Relaxed structures: Al0.1875Ga0.8125As/Al0.125Ga0.875As0.625P0.375 on AlAs(001)

Each layer is strained to the substrate's lattice, and an alloy is one quasirandom cell.

Bulk Al0.1875Ga0.8125As, strained in its (001) plane (Al0.1875Ga0.8125As), relaxed in r2SCAN+rVV10:
{"group": "Pmm2", "cell": {"a": 8.012, "b": 8.012, "c": 11.286}, "sites": [["Al", "1a", 0, 0, 0.0625], ["Al", "1a", 0, 0, 0.5621], ["Al", "1b", 0, 0.5, 0.562], ["As", "2e", 0.2497, 0, 0.6874], ["As", "2e", 0.25, 0, 0.1874], ["As", "2f", 0.2499, 0.5, 0.6873], ["As", "2f", 0.2501, 0.5, 0.1874], ["As", "2g", 0, 0.2498, 0.9375], ["As", "2g", 0, 0.25, 0.4376], ["As", "2h", 0.5, 0.25, 0.9378], ["As", "2h", 0.5, 0.2502, 0.4377], ["Ga", "1b", 0, 0.5, 0.0623], ["Ga", "1c", 0.5, 0, 0.0628], ["Ga", "1c", 0.5, 0, 0.5628], ["Ga", "1d", 0.5, 0.5, 0.0625], ["Ga", "1d", 0.5, 0.5, 0.5628], ["Ga", "4i", 0.2503, 0.25, 0.3124], ["Ga", "4i", 0.2505, 0.2502, 0.8126]]}

Bulk Al0.125Ga0.875As0.625P0.375, strained in its (001) plane (2 Al, 10 As, 14 Ga and 6 P atoms), relaxed in r2SCAN+rVV10:
32
Lattice="8.0115 0 0 0 8.0115 0 0 0 10.9716" pbc="T T T"
Ga 3.999 4.008 0.601
Ga 0.005 4.059 0.647
Ga 0.005 7.958 0.647
Ga 4 8.009 0.602
As 2.017 4.021 2.031
As 5.994 4.021 2.035
As 2.017 7.996 2.028
As 5.993 7.996 2.033
Ga 2.006 1.999 3.405
Ga 6.007 1.999 3.428
Ga 2.054 6.011 3.451
Ga 5.955 6.011 3.475
As 0.016 2.006 4.826
As 3.991 2.003 4.829
As 0.015 6.006 4.824
P 3.989 6.008 4.827
Al 0.051 4.009 6.238
Al 3.957 4.057 6.19
Ga 0.051 8.009 6.228
Ga 3.957 7.96 6.184
P 2.019 4.02 7.572
As 5.995 4.021 7.557
P 2.018 7.998 7.569
As 5.995 7.998 7.561
Ga 2.054 2 8.875
Ga 5.956 2.003 8.937
Ga 2.007 6.012 8.918
Ga 6.007 6.009 8.98
As 0.011 2.001 10.264
P 3.992 2.002 10.263
P 0.012 6.01 10.26
P 3.995 6.01 10.262

A superlattice of the two layers (6 Al, 41 As, 42 Ga and 7 P atoms), relaxed in r2SCAN:
96
Lattice="8.0115 0 0 0 8.0115 0 0 0 33.3873" pbc="T T T"
Ga 4.007 4.043 0.706
Ga 8.009 4.009 0.736
Ga 4.007 7.974 0.708
Al 8.009 8.008 0.738
As 2.011 4.012 2.127
As 5.999 4.012 2.13
As 2.01 8.005 2.126
As 6.001 8.005 2.129
Ga 2.014 2.003 3.528
Ga 5.997 2.003 3.53
Ga 2.006 6.008 3.54
Ga 6.005 6.008 3.542
As 0 2.003 4.932
As 0 6.009 4.947
As 4.005 2.003 4.95
As 4.005 6.007 4.952
Al 0 0.003 6.342
Al 0 4.003 6.342
Ga 4.006 0 6.359
Ga 4.005 4.005 6.358
As 1.998 0.001 7.756
As 6.013 0.001 7.756
As 1.999 4.005 7.755
As 6.012 4.005 7.755
Ga 2.005 2.004 9.164
Ga 6.006 2.004 9.165
Ga 2.005 6.007 9.163
Ga 6.006 6.007 9.164
As 0 2.001 10.571
As 4.005 2.003 10.573
As 0 6.01 10.571
As 4.005 6.009 10.575
Al 0.001 0 11.975
Ga 4.005 0.001 11.984
Ga 0.001 4.006 11.973
Ga 4.005 4.004 11.98
As 1.999 0.002 13.385
As 6.013 0.002 13.38
As 2 4.004 13.385
As 6.011 4.004 13.381
Ga 1.997 2.003 14.797
Ga 6.014 2.003 14.79
Ga 2.005 6.008 14.788
Ga 6.007 6.009 14.781
As 4.01 2.005 16.188
As 8.007 2.003 16.211
As 4.01 6.007 16.188
As 8.007 6.008 16.189
Ga 4.012 0.001 17.588
Ga 4.012 4.005 17.592
Ga 8.006 4.019 17.61
Ga 8.006 7.998 17.608
As 2.011 4.013 18.992
As 6.001 4.014 19.02
As 2.012 8.003 18.988
As 6 8.003 19.015
Ga 2.006 1.999 20.374
Ga 6.007 2 20.41
Ga 2.047 6.011 20.406
Ga 5.964 6.012 20.444
As 0.019 2.006 21.796
As 3.988 2.004 21.797
As 0.019 6.006 21.792
P 3.986 6.007 21.78
Al 3.956 4.059 23.148
Ga 3.956 7.958 23.14
Al 0.052 4.009 23.199
Ga 0.053 8.009 23.189
P 2.02 4.021 24.526
As 5.994 4.021 24.513
P 2.02 7.998 24.524
As 5.995 7.999 24.516
Ga 2.053 2 25.824
Ga 5.956 2.004 25.893
Ga 2.007 6.012 25.866
Ga 6.006 6.01 25.931
As 0.015 2.001 27.215
P 3.988 2.002 27.21
P 0.015 6.01 27.207
P 3.991 6.011 27.208
Ga 3.995 4.009 28.514
Ga 3.995 8.009 28.517
Ga 0.01 4.062 28.564
Ga 0.009 7.955 28.566
As 5.991 4.024 29.931
As 5.992 7.994 29.935
As 2.02 4.024 29.952
As 2.019 7.993 29.955
Ga 2.003 2.005 31.321
Ga 6.007 2.005 31.31
Ga 2.062 6.007 31.381
Ga 5.949 6.007 31.368
As 4.008 2.003 32.721
As 8.008 2.001 32.723
P 4.009 6.009 32.745
As 8.008 6.009 32.722
